Relaxed structures: K2ThBr6

A uniaxial stress strained K2ThBr6 along [11-20]. Positive strain is tensile. Indices refer to the conventional cell of the ordered crystal (P-31m). The atoms and the rest of the lattice relaxed, so that the only stress is the imposed one.

K2ThBr6 (P-31m), relaxed in rev-vdW-DF2 (VASP):
{"group": "P-31m", "cell": {"a": 8.031, "c": 6.366}, "sites": [["Br", "6k", 0, 0.2937, 0.2529], ["K", "2c", "1/3", "2/3", 0], ["Th", "1a", 0, 0, 0]]}

K2ThBr6 (P-31m), relaxed in r2SCAN+rVV10+SOC (our DFT code):
{"group": "P-31m", "cell": {"a": 8.018, "c": 6.359}, "sites": [["Br", "6k", 0, 0.2943, 0.2515], ["K", "2c", "1/3", "2/3", 0], ["Th", "1a", 0, 0, 0]]}

K2ThBr6 (P-31m), -2% uniaxial strain along [11-20], relaxed in r2SCAN+D3(BJ) (our DFT code):
{"group": "C2/m", "cell": {"a": 7.885, "b": 14.079, "c": 6.409, "beta": 91.34}, "sites": [["Br", "4i", 0.2039, 0.5, 0.2459], ["Br", "8j", 0.1496, 0.1458, 0.2528], ["K", "4g", 0, 0.3307, 0], ["Th", "2a", 0, 0, 0]]}

K2ThBr6 (P-31m), -2% uniaxial strain along [11-20], relaxed in rVV10 (our DFT code):
{"group": "C2/m", "cell": {"a": 7.857, "b": 14.041, "c": 6.301, "beta": 91.37}, "sites": [["Br", "4i", 0.2005, 0.5, 0.2538], ["Br", "8j", 0.1511, 0.1474, 0.2613], ["K", "4g", 0, 0.3305, 0], ["Th", "2a", 0, 0, 0]]}

K2ThBr6 (P-31m), -2% uniaxial strain along [11-20], relaxed in r2SCAN+rVV10+SOC (our DFT code):
{"group": "C2/m", "cell": {"a": 7.858, "b": 14.038, "c": 6.375, "beta": 91.47}, "sites": [["Br", "4i", 0.2036, 0.5, 0.2472], ["Br", "8j", 0.1502, 0.146, 0.2546], ["K", "4g", 0, 0.3306, 0], ["Th", "2a", 0, 0, 0]]}

K2ThBr6 (P-31m), -2% uniaxial strain along [11-20], relaxed in HSE06+D3(BJ) (our DFT code):
{"group": "C2/m", "cell": {"a": 7.804, "b": 13.955, "c": 6.196, "beta": 91.63}, "sites": [["Br", "4i", 0.2027, 0.5, 0.2517], ["Br", "8j", 0.151, 0.1465, 0.2601], ["K", "4g", 0, 0.3304, 0], ["Th", "2a", 0, 0, 0]]}

K2ThBr6 (P-31m), -1% uniaxial strain along [11-20], relaxed in r2SCAN+D3(BJ) (our DFT code):
{"group": "C2/m", "cell": {"a": 7.965, "b": 14.005, "c": 6.401, "beta": 90.61}, "sites": [["Br", "4i", 0.2049, 0.5, 0.2479], ["Br", "8j", 0.1481, 0.1464, 0.2512], ["K", "4g", 0, 0.3321, 0], ["Th", "2a", 0, 0, 0]]}

K2ThBr6 (P-31m), -1% uniaxial strain along [11-20], relaxed in rVV10 (our DFT code):
{"group": "C2/m", "cell": {"a": 7.937, "b": 13.962, "c": 6.294, "beta": 90.67}, "sites": [["Br", "4i", 0.2017, 0.5, 0.256], ["Br", "8j", 0.1497, 0.1479, 0.2597], ["K", "4g", 0, 0.3319, 0], ["Th", "2a", 0, 0, 0]]}

K2ThBr6 (P-31m), -1% uniaxial strain along [11-20], relaxed in r2SCAN+rVV10+SOC (our DFT code):
{"group": "C2/m", "cell": {"a": 7.937, "b": 13.962, "c": 6.367, "beta": 90.71}, "sites": [["Br", "4i", 0.2046, 0.5, 0.2494], ["Br", "8j", 0.1486, 0.1466, 0.253], ["K", "4g", 0, 0.332, 0], ["Th", "2a", 0, 0, 0]]}

K2ThBr6 (P-31m), -1% uniaxial strain along [11-20], relaxed in HSE06+D3(BJ) (our DFT code):
{"group": "C2/m", "cell": {"a": 7.883, "b": 13.872, "c": 6.188, "beta": 90.78}, "sites": [["Br", "4i", 0.2036, 0.5, 0.2543], ["Br", "8j", 0.1492, 0.1471, 0.2584], ["K", "4g", 0, 0.3319, 0], ["Th", "2a", 0, 0, 0]]}

K2ThBr6 (P-31m), +1% uniaxial strain along [11-20], relaxed in r2SCAN+D3(BJ) (our DFT code):
{"group": "C2/m", "cell": {"a": 8.125, "b": 13.865, "c": 6.384, "beta": 90.57}, "sites": [["Br", "4i", 0.2075, 0.5, 0.7485], ["Br", "8j", 0.1458, 0.1474, 0.7516], ["K", "4g", 0, 0.3346, 0], ["Th", "2a", 0, 0, 0]]}

K2ThBr6 (P-31m), +1% uniaxial strain along [11-20], relaxed in rVV10 (our DFT code):
{"group": "C2/m", "cell": {"a": 8.097, "b": 13.811, "c": 6.275, "beta": 90.68}, "sites": [["Br", "4i", 0.2041, 0.5, 0.7397], ["Br", "8j", 0.1472, 0.1491, 0.7434], ["K", "4g", 0, 0.3347, 0], ["Th", "2a", 0, 0, 0]]}

K2ThBr6 (P-31m), +1% uniaxial strain along [11-20], relaxed in r2SCAN+rVV10+SOC (our DFT code):
{"group": "C2/m", "cell": {"a": 8.098, "b": 13.817, "c": 6.35, "beta": 90.64}, "sites": [["Br", "4i", 0.2069, 0.5, 0.7466], ["Br", "8j", 0.1459, 0.1477, 0.75], ["K", "4g", 0, 0.3346, 0], ["Th", "2a", 0, 0, 0]]}

K2ThBr6 (P-31m), +1% uniaxial strain along [11-20], relaxed in HSE06+D3(BJ) (our DFT code):
{"group": "C2/m", "cell": {"a": 8.042, "b": 13.714, "c": 6.171, "beta": 90.71}, "sites": [["Br", "4i", 0.2057, 0.5, 0.7409], ["Br", "8j", 0.1464, 0.1483, 0.7449], ["K", "4g", 0, 0.3347, 0], ["Th", "2a", 0, 0, 0]]}

K2ThBr6 (P-31m), +2% uniaxial strain along [11-20], relaxed in r2SCAN+D3(BJ) (our DFT code):
{"group": "C2/m", "cell": {"a": 8.206, "b": 13.801, "c": 6.375, "beta": 91.14}, "sites": [["Br", "4i", 0.2087, 0.5, 0.7469], ["Br", "8j", 0.1447, 0.1479, 0.753], ["K", "4g", 0, 0.3358, 0], ["Th", "2a", 0, 0, 0]]}

K2ThBr6 (P-31m), +2% uniaxial strain along [11-20], relaxed in rVV10 (our DFT code):
{"group": "C2/m", "cell": {"a": 8.178, "b": 13.741, "c": 6.265, "beta": 91.32}, "sites": [["Br", "4i", 0.2051, 0.5, 0.7377], ["Br", "8j", 0.1461, 0.1496, 0.7449], ["K", "4g", 0, 0.3361, 0], ["Th", "2a", 0, 0, 0]]}

K2ThBr6 (P-31m), +2% uniaxial strain along [11-20], relaxed in rev-vdW-DF2 (VASP):
{"group": "C2/m", "cell": {"a": 8.192, "b": 13.774, "c": 6.348, "beta": 91.27}, "sites": [["Br", "4i", 0.2083, 0.5, 0.7436], ["Br", "8j", 0.1444, 0.1479, 0.75], ["K", "4g", 0, 0.3358, 0], ["Th", "2a", 0, 0, 0]]}

K2ThBr6 (P-31m), +2% uniaxial strain along [11-20], relaxed in r2SCAN+rVV10+SOC (our DFT code):
{"group": "C2/m", "cell": {"a": 8.178, "b": 13.75, "c": 6.34, "beta": 91.22}, "sites": [["Br", "4i", 0.2081, 0.5, 0.7449], ["Br", "8j", 0.1448, 0.1482, 0.7514], ["K", "4g", 0, 0.3359, 0], ["Th", "2a", 0, 0, 0]]}

K2ThBr6 (P-31m), +2% uniaxial strain along [11-20], relaxed in HSE06+D3(BJ) (our DFT code):
{"group": "C2/m", "cell": {"a": 8.122, "b": 13.641, "c": 6.161, "beta": 91.37}, "sites": [["Br", "4i", 0.2068, 0.5, 0.7388], ["Br", "8j", 0.1453, 0.1489, 0.7464], ["K", "4g", 0, 0.3361, 0], ["Th", "2a", 0, 0, 0]]}

K2ThBr6 (P-31m), +2% uniaxial strain along [11-20], other dimensions held, relaxed in r2SCAN+D3(BJ) (our DFT code):
{"group": "C2/m", "cell": {"a": 8.206, "b": 13.934, "c": 6.391, "beta": 90.0}, "sites": [["Br", "4i", 0.2109, 0.5, 0.2489], ["Br", "8j", 0.1468, 0.1471, 0.2469], ["K", "4g", 0, 0.3347, 0], ["Th", "2a", 0, 0, 0]]}

K2ThBr6 (P-31m), +2% uniaxial strain along [11-20], other dimensions held, relaxed in rVV10 (our DFT code):
{"group": "C2/m", "cell": {"a": 8.177, "b": 13.886, "c": 6.285, "beta": 90.0}, "sites": [["Br", "4i", 0.2077, 0.5, 0.2572], ["Br", "8j", 0.1484, 0.1487, 0.2552], ["K", "4g", 0, 0.3348, 0], ["Th", "2a", 0, 0, 0]]}

K2ThBr6 (P-31m), +2% uniaxial strain along [11-20], other dimensions held, relaxed in r2SCAN+rVV10+SOC (our DFT code):
{"group": "C2/m", "cell": {"a": 8.178, "b": 13.886, "c": 6.359, "beta": 90.0}, "sites": [["Br", "4i", 0.2104, 0.5, 0.2506], ["Br", "8j", 0.1471, 0.1474, 0.2485], ["K", "4g", 0, 0.3347, 0], ["Th", "2a", 0, 0, 0]]}

K2ThBr6 (P-31m), +2% uniaxial strain along [11-20], other dimensions held, relaxed in HSE06+D3(BJ) (our DFT code):
{"group": "C2/m", "cell": {"a": 8.121, "b": 13.79, "c": 6.181, "beta": 90.0}, "sites": [["Br", "4i", 0.2092, 0.5, 0.2558], ["Br", "8j", 0.1476, 0.1479, 0.254], ["K", "4g", 0, 0.3348, 0], ["Th", "2a", 0, 0, 0]]}
